Relaxed structures from a DFT study of these cases:
- tetrakis(dimethylamido)hafnium adsorbed on a full inhibitor layer of (dimethylamino)trimethylsilane (bound by SiMe3(NMe2) → SiC5H14N* + ½ H2; 2.0 per nm²) on bare Co(0001)
- the reaction Hf(NMe2)4 → C8H23HfN4* + H* (by C-H scission; Hf(NMe2)4 = tetrakis(dimethylamido)hafnium) at a full inhibitor layer of (dimethylamino)trimethylsilane (bound by SiMe3(NMe2) → SiC5H14N* + ½ H2; 2.0 per nm²) on bare Co(0001)
- the reaction [C5H14NSi]* + Hf(NMe2)4 → NMe2* + [C5H14NSi]Hf(NMe2)3* (Hf(NMe2)4 = tetrakis(dimethylamido)hafnium) at a full inhibitor layer of (dimethylamino)trimethylsilane (bound by SiMe3(NMe2) → SiC5H14N* + ½ H2; 2.0 per nm²) on bare Co(0001)
- the reaction Hf(NMe2)4 → Hf(NMe2)3* + NMe2* (Hf(NMe2)4 = tetrakis(dimethylamido)hafnium) at a full inhibitor layer of (dimethylamino)trimethylsilane (bound by SiMe3(NMe2) → SiC5H14N* + ½ H2; 2.0 per nm²) on bare Co(0001)
- tetrakis(dimethylamido)hafnium adsorbed on a full inhibitor layer of (dimethylamino)trimethylsilane (bound by SiMe3(NMe2) → SiC5H14N* + ½ H2; 2.0 per nm²), less one molecule per cell, on bare Co(0001)
- the reaction Hf(NMe2)4 → Hf(NMe2)3* + NMe2* (Hf(NMe2)4 = tetrakis(dimethylamido)hafnium) at a full inhibitor layer of (dimethylamino)trimethylsilane (bound by SiMe3(NMe2) → SiC5H14N* + ½ H2; 2.0 per nm²), less one molecule per cell, on bare Co(0001)
- the reaction Hf(NMe2)4 → C8H23HfN4* + H* (by C-H scission; Hf(NMe2)4 = tetrakis(dimethylamido)hafnium) at a full inhibitor layer of (dimethylamino)trimethylsilane (bound by SiMe3(NMe2) → SiC5H14N* + ½ H2; 2.0 per nm²), less one molecule per cell, on bare Co(0001)
- the reaction [C5H14NSi]* + Hf(NMe2)4 → NMe2* + [C5H14NSi]Hf(NMe2)3* (Hf(NMe2)4 = tetrakis(dimethylamido)hafnium) at a full inhibitor layer of (dimethylamino)trimethylsilane (bound by SiMe3(NMe2) → SiC5H14N* + ½ H2; 2.0 per nm²), less one molecule per cell, on bare Co(0001)

They can include metastable forms and reference structures, such as a clean host or a free molecule. Learned potentials proposed many of the starting structures, and made any amorphous part.

A slab (C15Co112H42N3Si3, net moment 200.6 μB), relaxed in r2SCAN+rVV10 with the first 56 atoms held:
175
Lattice="13.0347 0 0 -6.5174 11.2884 0 0 0 25" pbc="T T F"
Co 3.724 0.537 6
Co 10.242 0.537 6
Co -0.466 1.344 6
Co 6.052 1.344 6
Co 1.862 2.15 6
Co 8.38 2.15 6
Co 4.19 2.957 6
Co 10.707 2.957 6
Co 0 3.763 6
Co 6.517 3.763 6
Co 2.328 4.569 6
Co 8.845 4.569 6
Co -1.862 5.375 6
Co 4.655 5.375 6
Co 0.465 6.182 6
Co 6.983 6.182 6
Co -3.724 6.988 6
Co 2.793 6.988 6
Co -1.397 7.794 6
Co 5.121 7.794 6
Co 0.931 8.601 6
Co 7.448 8.601 6
Co -3.259 9.407 6
Co 3.259 9.407 6
Co -0.931 10.213 6
Co 5.586 10.213 6
Co -5.121 11.02 6
Co 1.397 11.02 6
Co 5.121 0.269 8.001
Co 11.638 0.269 8.001
Co 0.931 1.075 8.001
Co 7.448 1.075 8.001
Co 3.259 1.881 8.001
Co 9.776 1.881 8.001
Co -0.931 2.688 8.001
Co 5.586 2.688 8.001
Co 1.397 3.494 8.001
Co 7.914 3.494 8.001
Co 3.724 4.3 8.001
Co 10.242 4.3 8.001
Co -0.465 5.107 8.001
Co 6.052 5.107 8.001
Co 1.862 5.913 8.001
Co 8.38 5.913 8.001
Co -2.328 6.719 8.001
Co 4.19 6.719 8.001
Co 0 7.526 8.001
Co 6.517 7.526 8.001
Co -4.19 8.332 8.001
Co 2.328 8.332 8.001
Co -1.862 9.138 8.001
Co 4.655 9.138 8.001
Co 0.466 9.945 8.001
Co 6.983 9.945 8.001
Co -3.724 10.751 8.001
Co 2.793 10.751 8.001
Co 10.248 0.542 10.034
Co -0.462 1.363 10.045
Co 1.878 2.155 10.041
Co 8.373 2.158 10.039
Co 6.524 3.773 10.04
Co 2.339 4.577 10.039
Co 6.993 6.189 10.041
Co -3.711 6.995 10.035
Co -1.383 7.808 10.029
Co 7.458 8.61 10.041
Co -5.106 11.029 10.046
Co 1.408 11.019 10.038
Co 3.747 0.542 10.102
Co 6.03 1.33 10.093
Co 4.19 2.969 10.053
Co 10.712 2.963 10.07
Co 0.002 3.78 10.104
Co 8.868 4.574 10.056
Co -1.833 5.369 10.111
Co 4.664 5.405 10.06
Co 0.447 6.159 10.091
Co 2.795 6.993 10.072
Co 5.123 7.816 10.101
Co 0.954 8.604 10.058
Co -3.251 9.43 10.06
Co 3.288 9.399 10.113
Co -0.928 10.248 10.091
Co 5.577 10.198 10.083
Co 11.646 0.285 11.948
Co 0.903 1.092 11.936
Co 9.748 1.862 11.939
Co -2.341 6.754 11.945
Co -4.177 8.356 11.949
Co 2.779 10.79 11.947
Co 7.444 1.085 11.958
Co 3.27 1.899 12.003
Co -0.944 2.707 12.036
Co 5.607 2.73 11.952
Co 1.443 3.489 11.951
Co 7.92 3.5 11.968
Co 3.743 4.331 11.958
Co 10.235 4.293 12.037
Co 6.065 5.127 11.968
Co 1.847 5.889 11.957
Co 8.391 5.909 11.955
Co 4.203 6.744 12.04
Co 0.017 7.533 11.957
Co 6.571 7.53 11.957
Co 2.339 8.319 12.046
Co -1.839 9.121 11.953
Co 0.475 9.944 11.971
Co 6.998 9.963 11.957
Co -3.725 10.764 12.033
Co 4.692 9.162 12.246
Co 5.144 0.26 12.267
Co -0.451 5.105 12.286
C 3.567 0.674 13.737
C -1.588 3.956 13.768
C 3.654 8.091 13.773
H 3.133 1.634 14.065
H 5.385 2.527 14.128
H -1.249 2.957 14.106
H 10.384 4.041 14.085
H -2.373 6.395 14.108
H 2.594 8.178 14.093
H 2.741 10.453 14.094
H -3.668 11.184 14.059
H 4.021 7.12 14.152
H 1.991 3.256 14.345
H 7.43 7.623 14.292
N 4.445 9.211 14.312
N 4.887 0.477 14.366
N -0.781 5.028 14.377
H -2.721 8.661 14.353
H 0.434 9.27 14.742
C 3.603 10.329 14.769
H 4.172 11.26 14.758
C 5.45 1.734 14.886
H 0.731 2.161 14.934
C -1.604 6.145 14.856
H 2.159 6.058 14.904
H 6.217 6.499 14.91
H -5.949 10.752 14.874
H -0.981 7.027 15.001
H 6.505 1.6 15.129
C 6.768 7.414 15.142
C 1.335 3.032 15.195
C -2.801 9.146 15.331
H -3.821 9.524 15.422
Si 0.39 4.559 15.644
Si 5.673 8.848 15.571
Si -1.54 10.48 15.614
C 0.199 9.828 15.655
H 0.915 10.648 15.735
H 4.903 2.087 15.77
H -2.137 5.899 15.786
C 1.606 5.95 15.842
H 3.197 10.145 15.772
C 6.644 10.42 15.821
H 1.973 2.765 16.045
H 7.409 7.206 16.007
H 1.154 6.912 16.086
H -2.668 8.385 16.106
H 6.02 11.23 16.204
H 0.346 9.173 16.519
H -5.585 10.259 16.543
H 2.325 5.703 16.629
H 3.974 7.639 16.917
H -1.395 3.547 17.048
C 4.736 8.394 17.132
H 3.608 0.493 17.24
C -0.56 4.232 17.226
C -1.957 11.244 17.278
H 5.323 0.644 17.644
H 4.241 9.245 17.604
H -0.961 5.136 17.686
H 5.423 7.965 17.866
H 0.1 3.757 17.956
H -2.065 10.446 18.017

A slab (C18Co112H52HfN6Si2, net moment 200.2 μB), relaxed in r2SCAN+rVV10 with the first 56 atoms held:
191
Lattice="13.0347 0 0 -6.5174 11.2884 0 0 0 27.5" pbc="T T F"
Co 3.724 0.537 6
Co 10.242 0.537 6
Co -0.466 1.344 6
Co 6.052 1.344 6
Co 1.862 2.15 6
Co 8.38 2.15 6
Co 4.19 2.957 6
Co 10.707 2.957 6
Co 0 3.763 6
Co 6.517 3.763 6
Co 2.328 4.569 6
Co 8.845 4.569 6
Co -1.862 5.375 6
Co 4.655 5.375 6
Co 0.465 6.182 6
Co 6.983 6.182 6
Co -3.724 6.988 6
Co 2.793 6.988 6
Co -1.397 7.794 6
Co 5.121 7.794 6
Co 0.931 8.601 6
Co 7.448 8.601 6
Co -3.259 9.407 6
Co 3.259 9.407 6
Co -0.931 10.213 6
Co 5.586 10.213 6
Co -5.121 11.02 6
Co 1.397 11.02 6
Co 5.121 0.269 8.001
Co 11.638 0.269 8.001
Co 0.931 1.075 8.001
Co 7.448 1.075 8.001
Co 3.259 1.881 8.001
Co 9.776 1.881 8.001
Co -0.931 2.688 8.001
Co 5.586 2.688 8.001
Co 1.397 3.494 8.001
Co 7.914 3.494 8.001
Co 3.724 4.3 8.001
Co 10.242 4.3 8.001
Co -0.465 5.107 8.001
Co 6.052 5.107 8.001
Co 1.862 5.913 8.001
Co 8.38 5.913 8.001
Co -2.328 6.719 8.001
Co 4.19 6.719 8.001
Co 0 7.526 8.001
Co 6.517 7.526 8.001
Co -4.19 8.332 8.001
Co 2.328 8.332 8.001
Co -1.862 9.138 8.001
Co 4.655 9.138 8.001
Co 0.466 9.945 8.001
Co 6.983 9.945 8.001
Co -3.724 10.751 8.001
Co 2.793 10.751 8.001
Co 10.251 0.551 10.046
Co -0.456 1.346 10.041
Co 8.38 2.156 10.05
Co 6.522 3.767 10.043
Co 0.47 6.19 10.049
Co 6.99 6.187 10.04
Co -3.712 6.998 10.043
Co -1.382 7.81 10.041
Co 7.459 8.607 10.044
Co 1.412 11.023 10.038
Co 3.745 0.547 10.115
Co 6.034 1.329 10.098
Co 1.878 2.156 10.065
Co 4.186 2.962 10.064
Co 10.714 2.968 10.059
Co 0.01 3.767 10.057
Co 2.332 4.575 10.053
Co 8.857 4.572 10.056
Co -1.857 5.379 10.056
Co 4.658 5.398 10.061
Co 2.798 6.995 10.083
Co 5.122 7.813 10.107
Co 0.954 8.611 10.061
Co -3.248 9.429 10.067
Co 3.29 9.404 10.113
Co -0.931 10.248 10.099
Co 5.577 10.195 10.093
Co -5.104 11.026 10.054
Co 11.648 0.281 11.962
Co 0.905 1.081 11.956
Co 7.459 1.085 11.961
Co 3.25 1.898 12.04
Co 9.782 1.894 11.974
Co -0.933 2.698 11.971
Co 5.603 2.728 11.961
Co 1.395 3.499 11.985
Co 7.92 3.498 11.97
Co 3.731 4.319 11.963
Co 10.244 4.304 12.001
Co -0.473 5.114 11.97
Co 6.055 5.123 11.965
Co 1.839 5.89 11.968
Co 8.391 5.913 11.953
Co -2.324 6.719 11.961
Co 4.19 6.736 12.046
Co 0.015 7.528 11.964
Co 6.572 7.519 11.961
Co -4.172 8.343 11.955
Co 2.341 8.334 12.046
Co -1.839 9.112 11.971
Co 0.485 9.945 11.968
Co 7.001 9.952 11.966
Co -3.722 10.757 12.04
Co 2.788 10.797 11.954
Co 5.149 0.263 12.263
Co 4.698 9.147 12.253
C 3.569 0.639 13.766
C 3.637 8.063 13.78
H 3.116 1.591 14.111
H 3.97 7.065 14.126
H 2.588 8.185 14.12
H 2.908 10.534 14.126
H -3.631 11.124 14.103
H 5.26 2.551 14.154
H 1.033 3.734 14.221
H 9.962 4.155 14.154
H -1.802 8.389 14.225
N 4.918 0.467 14.336
H 7.345 7.258 14.263
N 4.49 9.132 14.319
H 1.281 6.169 14.559
H -5.842 10.511 14.696
C 3.728 10.289 14.817
C 5.469 1.732 14.857
H 6.032 6.282 14.936
H 0.818 9.778 14.858
H 4.378 11.161 14.878
H 6.551 1.654 14.966
H -3.314 8.907 14.984
H 9.797 1.926 15.119
C 6.672 7.148 15.124
C -2.232 8.851 15.124
C 9.834 4.562 15.184
H -2.697 5.539 15.198
C 1.063 3.619 15.327
H 8.753 4.739 15.31
Si 5.741 8.698 15.538
H 0.45 2.735 15.556
H 2.108 3.392 15.598
C 1.327 5.972 15.648
Si -1.418 10.457 15.572
C 6.877 10.166 15.688
H 5.011 2.009 15.816
H 3.274 10.084 15.794
C 0.404 10.168 15.794
H 2.393 5.861 15.91
H -2.032 8.153 15.948
N 0.57 4.798 15.996
H 7.303 6.916 15.99
C 9.723 2.371 16.126
H 0.96 11.069 16.061
N 10.37 3.658 16.171
H 0.935 6.857 16.159
H 6.405 11.008 16.201
H -5.264 9.891 16.257
H 8.649 2.454 16.357
H 0.576 9.422 16.575
H 10.179 1.687 16.846
H 3.294 0.202 16.94
H 4.018 7.678 17.014
C -2.224 11.092 17.144
Hf -1.078 4.465 17.153
C 4.84 8.386 17.154
H 4.871 0.586 17.639
H 9.215 6.041 17.62
H 4.43 9.294 17.601
H -3.241 7.701 17.846
H 1.3 2.434 17.86
H 5.529 7.944 17.879
H -2.34 10.269 17.855
N -1.77 6.184 18.012
C -3.122 6.66 18.188
H -0.768 8.016 18.391
N -0.568 3.086 18.559
H 0.363 1.193 18.712
C 0.614 2.265 18.692
H 0.201 6.56 18.653
C -0.81 6.976 18.753
H -3.429 6.636 19.245
H 1.158 2.484 19.624
H 10.666 3.532 19.554
H 11.202 1.855 19.731
C -1.483 2.897 19.667
H -1.044 7.013 19.828
H -1.018 3.146 20.633

A slab (C18Co112H52HfN6Si2, net moment 200.2 μB), relaxed in r2SCAN+rVV10 with the first 56 atoms held:
191
Lattice="13.0347 0 0 -6.5174 11.2884 0 0 0 27.5" pbc="T T F"
Co 3.724 0.537 6
Co 10.242 0.537 6
Co -0.466 1.344 6
Co 6.052 1.344 6
Co 1.862 2.15 6
Co 8.38 2.15 6
Co 4.19 2.957 6
Co 10.707 2.957 6
Co 0 3.763 6
Co 6.517 3.763 6
Co 2.328 4.569 6
Co 8.845 4.569 6
Co -1.862 5.375 6
Co 4.655 5.375 6
Co 0.465 6.182 6
Co 6.983 6.182 6
Co -3.724 6.988 6
Co 2.793 6.988 6
Co -1.397 7.794 6
Co 5.121 7.794 6
Co 0.931 8.601 6
Co 7.448 8.601 6
Co -3.259 9.407 6
Co 3.259 9.407 6
Co -0.931 10.213 6
Co 5.586 10.213 6
Co -5.121 11.02 6
Co 1.397 11.02 6
Co 5.121 0.269 8.001
Co 11.638 0.269 8.001
Co 0.931 1.075 8.001
Co 7.448 1.075 8.001
Co 3.259 1.881 8.001
Co 9.776 1.881 8.001
Co -0.931 2.688 8.001
Co 5.586 2.688 8.001
Co 1.397 3.494 8.001
Co 7.914 3.494 8.001
Co 3.724 4.3 8.001
Co 10.242 4.3 8.001
Co -0.465 5.107 8.001
Co 6.052 5.107 8.001
Co 1.862 5.913 8.001
Co 8.38 5.913 8.001
Co -2.328 6.719 8.001
Co 4.19 6.719 8.001
Co 0 7.526 8.001
Co 6.517 7.526 8.001
Co -4.19 8.332 8.001
Co 2.328 8.332 8.001
Co -1.862 9.138 8.001
Co 4.655 9.138 8.001
Co 0.466 9.945 8.001
Co 6.983 9.945 8.001
Co -3.724 10.751 8.001
Co 2.793 10.751 8.001
Co 10.25 0.551 10.047
Co -0.456 1.348 10.041
Co 6.523 3.766 10.044
Co 2.334 4.577 10.047
Co 6.993 6.186 10.042
Co -3.711 6.996 10.048
Co -1.383 7.809 10.044
Co 7.459 8.606 10.044
Co 1.412 11.022 10.039
Co 3.745 0.545 10.114
Co 6.034 1.329 10.099
Co 1.877 2.154 10.058
Co 8.38 2.156 10.054
Co 4.187 2.962 10.063
Co 10.714 2.966 10.058
Co 0.008 3.769 10.056
Co 8.855 4.572 10.055
Co -1.856 5.381 10.057
Co 4.659 5.398 10.06
Co 0.469 6.19 10.051
Co 2.8 6.996 10.081
Co 5.123 7.812 10.107
Co 0.953 8.611 10.064
Co -3.25 9.429 10.068
Co 3.29 9.404 10.112
Co -0.932 10.248 10.099
Co 5.577 10.194 10.091
Co -5.105 11.025 10.054
Co 11.647 0.279 11.957
Co 0.903 1.084 11.951
Co 7.457 1.084 11.963
Co 3.246 1.902 12.031
Co 9.785 1.899 11.98
Co -0.932 2.703 11.973
Co 5.604 2.728 11.961
Co 1.401 3.502 11.968
Co 7.926 3.499 11.979
Co 3.728 4.318 11.965
Co 10.248 4.306 11.99
Co -0.47 5.112 11.979
Co 6.054 5.12 11.961
Co 1.837 5.887 11.962
Co 8.399 5.906 11.962
Co -2.323 6.715 11.969
Co 4.187 6.73 12.043
Co 0.013 7.527 11.97
Co 6.574 7.513 11.961
Co -4.173 8.343 11.956
Co 2.337 8.328 12.044
Co -1.842 9.113 11.972
Co 0.479 9.948 11.97
Co 7 9.95 11.964
Co -3.725 10.761 12.042
Co 2.791 10.796 11.952
Co 4.7 9.138 12.249
Co 5.143 0.27 12.27
C 3.557 0.653 13.766
C 3.622 8.054 13.769
H 3.105 1.609 14.097
H 5.256 2.578 14.146
H 3.945 7.052 14.114
H 2.574 8.181 14.114
H 2.917 10.519 14.122
H -3.645 11.145 14.11
H -2.018 8.407 14.24
N 4.904 0.495 14.337
H 7.335 7.244 14.278
N 4.491 9.109 14.312
H 9.334 4.698 14.566
H 0.772 9.624 14.624
H 9.987 2.314 14.714
H -0.308 3.153 14.67
H 0.558 1.629 14.838
H 1.457 3.16 14.752
C 3.756 10.29 14.795
H -5.799 10.401 14.845
H 4.418 11.155 14.806
C 5.425 1.768 14.87
H 6.031 6.227 14.904
H 6.499 1.696 15.042
H 0.358 5.518 15.012
H -3.428 9.13 15.018
C 6.65 7.1 15.124
C -2.36 8.936 15.14
C 0.55 2.682 15.171
H -0.044 7.216 15.201
Si -1.36 10.455 15.53
Si 5.69 8.622 15.563
C 0.464 10.115 15.554
H 1.038 11.04 15.648
C 9.377 4.74 15.671
C 0.388 6.351 15.725
H 4.911 2.051 15.797
C 9.989 2.431 15.815
H 3.33 10.125 15.792
C 6.821 10.08 15.808
H 9.658 5.76 15.948
H 1.452 6.578 15.916
H 8.354 4.548 16.033
H 7.271 6.854 15.994
H -2.244 8.232 15.973
H 10.718 1.722 16.224
H 8.991 2.131 16.174
N 10.316 3.785 16.21
H 6.313 10.936 16.259
H 0.735 9.463 16.388
H -5.382 9.805 16.462
N 0.458 2.81 16.609
N -0.325 6.032 16.946
H 3.901 7.547 16.913
H 1.578 1.077 17.035
H 2.526 2.571 16.992
C 4.719 8.244 17.121
H 3.584 0.183 17.176
Hf -0.985 4.119 17.225
C -1.914 11.078 17.207
C 1.548 2.149 17.281
H 5.253 0.57 17.608
H -0.723 8.017 17.57
H 4.294 9.131 17.594
C -0.246 7.091 17.923
H 5.374 7.764 17.853
H -1.906 10.247 17.918
H 0.8 7.348 18.164
H 1.451 2.237 18.365
H -0.745 6.798 18.85
N -1.325 3.91 19.208
H 9.69 3.389 19.308
H 0.701 4.436 19.438
C 10.536 3.561 19.974
C -0.166 4.148 20.046
H 10.695 2.649 20.568
H 0.119 3.255 20.622
H 10.259 4.36 20.678
H -0.34 4.964 20.764

A slab (C10Co112H28N2Si2, net moment 200.2 μB), relaxed in r2SCAN+rVV10 with the first 56 atoms held:
154
Lattice="13.0347 0 0 -6.5174 11.2884 0 0 0 25" pbc="T T F"
Co 3.724 0.537 6
Co 10.242 0.537 6
Co -0.466 1.344 6
Co 6.052 1.344 6
Co 1.862 2.15 6
Co 8.38 2.15 6
Co 4.19 2.957 6
Co 10.707 2.957 6
Co 0 3.763 6
Co 6.517 3.763 6
Co 2.328 4.569 6
Co 8.845 4.569 6
Co -1.862 5.375 6
Co 4.655 5.375 6
Co 0.465 6.182 6
Co 6.983 6.182 6
Co -3.724 6.988 6
Co 2.793 6.988 6
Co -1.397 7.794 6
Co 5.121 7.794 6
Co 0.931 8.601 6
Co 7.448 8.601 6
Co -3.259 9.407 6
Co 3.259 9.407 6
Co -0.931 10.213 6
Co 5.586 10.213 6
Co -5.121 11.02 6
Co 1.397 11.02 6
Co 5.121 0.269 8.001
Co 11.638 0.269 8.001
Co 0.931 1.075 8.001
Co 7.448 1.075 8.001
Co 3.259 1.881 8.001
Co 9.776 1.881 8.001
Co -0.931 2.688 8.001
Co 5.586 2.688 8.001
Co 1.397 3.494 8.001
Co 7.914 3.494 8.001
Co 3.724 4.3 8.001
Co 10.242 4.3 8.001
Co -0.465 5.107 8.001
Co 6.052 5.107 8.001
Co 1.862 5.913 8.001
Co 8.38 5.913 8.001
Co -2.328 6.719 8.001
Co 4.19 6.719 8.001
Co 0 7.526 8.001
Co 6.517 7.526 8.001
Co -4.19 8.332 8.001
Co 2.328 8.332 8.001
Co -1.862 9.138 8.001
Co 4.655 9.138 8.001
Co 0.466 9.945 8.001
Co 6.983 9.945 8.001
Co -3.724 10.751 8.001
Co 2.793 10.751 8.001
Co 1.872 2.159 10.049
Co 0.003 3.765 10.047
Co 6.526 3.76 10.042
Co 2.327 4.593 10.05
Co 4.667 5.381 10.034
Co 5.136 7.801 10.048
Co 1.412 11.027 10.039
Co 3.744 0.546 10.113
Co 10.251 0.542 10.055
Co -0.464 1.349 10.051
Co 6.037 1.325 10.1
Co 8.385 2.157 10.052
Co 4.187 2.961 10.051
Co 10.71 2.962 10.063
Co 8.852 4.576 10.061
Co -1.861 5.383 10.051
Co 0.47 6.188 10.077
Co 6.999 6.189 10.055
Co -3.711 6.998 10.056
Co 2.795 7.007 10.1
Co -1.372 7.808 10.059
Co 0.957 8.603 10.106
Co 7.461 8.61 10.054
Co -3.252 9.423 10.07
Co 3.252 9.387 10.096
Co -0.936 10.248 10.095
Co 5.593 10.22 10.052
Co -5.102 11.028 10.057
Co 0.894 1.089 11.947
Co 3.724 4.313 11.938
Co 11.639 0.267 11.985
Co 7.468 1.085 11.965
Co 3.239 1.918 12.016
Co 9.78 1.889 11.988
Co -0.935 2.693 11.985
Co 5.609 2.72 11.957
Co 1.392 3.51 11.958
Co 7.927 3.498 11.982
Co 10.237 4.301 11.989
Co -0.496 5.08 11.958
Co 6.075 5.112 11.959
Co 1.864 5.917 12.03
Co 8.389 5.917 11.988
Co -2.326 6.717 11.974
Co 4.251 6.708 11.952
Co 0.016 7.519 12.034
Co 6.544 7.536 11.974
Co -4.182 8.337 11.977
Co -1.851 9.111 11.973
Co 4.678 9.144 11.975
Co 0.464 9.99 11.956
Co 6.998 9.952 11.97
Co -3.732 10.759 12.036
Co 2.81 10.762 11.963
Co 2.375 8.328 12.231
Co 5.126 0.28 12.295
C 3.495 0.724 13.72
C 1.34 7.191 13.74
H 2.964 1.662 14.012
H -3.714 11.197 14.024
H 5.107 2.677 14.079
H 1.668 6.18 14.059
H 0.295 7.302 14.097
H 0.677 9.711 14.12
H 4.742 6.028 14.217
N 2.199 8.241 14.301
N 4.779 0.612 14.437
H 5.43 9.01 14.512
H -1.414 8.744 14.561
C 1.424 9.36 14.849
C 5.294 1.926 14.863
H -3.124 8.906 14.909
H 6.367 1.875 15.031
H 2.088 10.199 15.064
H 3.44 5.313 15.179
C 4.193 6.105 15.165
C -2.126 9.059 15.329
C 4.819 9.102 15.417
H 4.425 10.12 15.442
Si 3.499 7.799 15.477
H 4.79 2.299 15.768
H 0.89 9.06 15.756
Si -1.889 10.82 15.867
H 4.916 5.89 15.961
H -2.024 8.383 16.184
H 5.486 8.978 16.277
H -4.33 11.136 16.315
H 0.533 11.252 16.4
C 3.12 0.063 16.84
C -0.395 11.113 16.954
H 3.134 1.13 17.076
H 1.813 7.124 17.185
C 2.698 7.765 17.173
H 2.406 8.754 17.531
H 5.964 0.722 17.556
H -0.253 10.278 17.644
H -3.425 10.809 17.79
H 3.408 7.352 17.894

A slab (C18Co112H52HfN6Si2, net moment 200.2 μB), relaxed in r2SCAN+rVV10 with the first 56 atoms held:
191
Lattice="13.0347 0 0 -6.5174 11.2884 0 0 0 27.5" pbc="T T F"
Co 3.724 0.537 6
Co 10.242 0.537 6
Co -0.466 1.344 6
Co 6.052 1.344 6
Co 1.862 2.15 6
Co 8.38 2.15 6
Co 4.19 2.957 6
Co 10.707 2.957 6
Co 0 3.763 6
Co 6.517 3.763 6
Co 2.328 4.569 6
Co 8.845 4.569 6
Co -1.862 5.375 6
Co 4.655 5.375 6
Co 0.465 6.182 6
Co 6.983 6.182 6
Co -3.724 6.988 6
Co 2.793 6.988 6
Co -1.397 7.794 6
Co 5.121 7.794 6
Co 0.931 8.601 6
Co 7.448 8.601 6
Co -3.259 9.407 6
Co 3.259 9.407 6
Co -0.931 10.213 6
Co 5.586 10.213 6
Co -5.121 11.02 6
Co 1.397 11.02 6
Co 5.121 0.269 8.001
Co 11.638 0.269 8.001
Co 0.931 1.075 8.001
Co 7.448 1.075 8.001
Co 3.259 1.881 8.001
Co 9.776 1.881 8.001
Co -0.931 2.688 8.001
Co 5.586 2.688 8.001
Co 1.397 3.494 8.001
Co 7.914 3.494 8.001
Co 3.724 4.3 8.001
Co 10.242 4.3 8.001
Co -0.465 5.107 8.001
Co 6.052 5.107 8.001
Co 1.862 5.913 8.001
Co 8.38 5.913 8.001
Co -2.328 6.719 8.001
Co 4.19 6.719 8.001
Co 0 7.526 8.001
Co 6.517 7.526 8.001
Co -4.19 8.332 8.001
Co 2.328 8.332 8.001
Co -1.862 9.138 8.001
Co 4.655 9.138 8.001
Co 0.466 9.945 8.001
Co 6.983 9.945 8.001
Co -3.724 10.751 8.001
Co 2.793 10.751 8.001
Co 10.247 0.543 10.039
Co 8.393 2.158 10.041
Co 4.182 2.96 10.047
Co 6.523 3.756 10.034
Co 2.326 4.594 10.044
Co -1.848 5.388 10.028
Co 4.674 5.382 10.028
Co 5.141 7.791 10.029
Co 7.462 8.607 10.037
Co 5.595 10.22 10.033
Co 1.397 11.033 10.028
Co 3.733 0.544 10.087
Co 6.037 1.335 10.083
Co -0.454 1.357 10.107
Co 1.862 2.147 10.069
Co 10.731 2.934 10.065
Co -0.014 3.75 10.081
Co 8.851 4.602 10.08
Co 0.469 6.189 10.074
Co 7.032 6.178 10.095
Co -3.726 6.97 10.096
Co 2.796 7.01 10.095
Co -1.38 7.802 10.057
Co 0.956 8.604 10.095
Co -3.259 9.413 10.054
Co 3.248 9.387 10.08
Co -0.943 10.237 10.079
Co -5.111 11.043 10.069
Co 1.42 3.546 11.937
Co 3.734 4.319 11.944
Co 4.248 6.706 11.944
Co 4.669 9.127 11.946
Co 7.007 9.936 11.939
Co 0.45 9.998 11.939
Co 2.783 10.767 11.935
Co 11.591 0.222 11.955
Co 7.454 1.092 11.953
Co 3.268 1.913 12.007
Co 9.775 1.914 11.996
Co 5.612 2.722 11.954
Co 7.94 3.49 11.959
Co 10.286 4.272 11.95
Co -0.501 5.097 11.965
Co 6.064 5.1 11.952
Co 1.855 5.94 12.018
Co -2.33 6.694 11.983
Co 6.527 7.533 11.953
Co 0.013 7.561 12.028
Co -4.183 8.321 11.966
Co -1.857 9.103 11.966
Co -3.724 10.732 12.02
Co 0.901 1.105 12.075
Co 5.106 0.294 12.151
Co -0.928 2.7 12.218
Co 2.384 8.329 12.226
Co 8.37 5.887 12.299
C 3.576 0.681 13.715
N -0.006 1.722 13.748
C 1.331 7.36 13.724
H 2.88 1.57 13.795
H -3.631 11.112 13.937
H 5.275 11.255 13.912
H 1.586 6.327 14.021
H 0.281 7.539 14.042
H 0.926 9.943 14.13
H 1.23 3.385 14.232
H 5.184 2.754 14.283
H 3.924 5.495 14.407
N 2.259 8.3 14.358
C 12.263 0.754 14.531
H 7.576 2.452 14.464
H 6.611 4.458 14.544
Hf 9.847 4.485 14.457
N 8.211 5.841 14.46
H -2.362 9.112 14.527
H 7.797 7.915 14.595
H 5.412 8.628 14.563
C 0.664 2.581 14.72
H 6.141 6.153 14.662
H -3.531 7.474 14.713
N 4.544 0.812 14.793
H -0.015 5.37 14.811
C 1.671 9.557 14.839
H 2.458 10.313 14.915
C 6.904 5.425 14.96
C 8.5 7.171 14.998
H 11.459 1.245 15.093
C 4.752 2.208 15.139
H -0.116 0.215 15.233
H 8.289 1.053 15.247
H 1.364 1.999 15.341
H -0.806 9.029 15.335
C 8.094 2.128 15.373
H 3.804 2.715 15.38
H -0.069 3.045 15.394
C 3.597 5.806 15.405
C -1.86 9.25 15.491
N 9.311 2.873 15.595
H 2.662 5.284 15.631
Si 3.379 7.645 15.607
C 4.944 8.646 15.554
N -1.854 5.284 15.769
C -0.458 5.618 15.776
H 1.185 9.44 15.814
H 4.734 9.689 15.807
H 5.43 2.3 15.983
H -0.3 6.69 15.971
H 6.904 5.356 16.061
H 4.343 5.465 16.129
H 8.418 7.185 16.097
Si -2.104 10.971 16.135
H 7.413 2.245 16.229
H -2.261 8.514 16.191
H -4.584 10.755 16.23
H 5.671 8.272 16.282
H 0.088 5.064 16.559
H 10.089 1.328 16.803
C 9.936 2.419 16.821
C -3.803 11.081 16.923
H 6.714 0.147 16.956
H 10.909 2.888 16.967
H 9.515 5.29 17.073
C -2.462 5.58 17.056
H 2.472 0.809 17.246
H -2.407 6.652 17.294
H 1.569 7.467 17.32
C 2.584 7.872 17.293
C 5.724 0.071 17.41
H 2.543 8.913 17.619
H 9.306 2.632 17.699
H -3.856 10.432 17.801
H -1.963 5.035 17.871
H 5.532 0.993 17.963
H 3.172 7.32 18.032
H -0.761 10.541 18.136
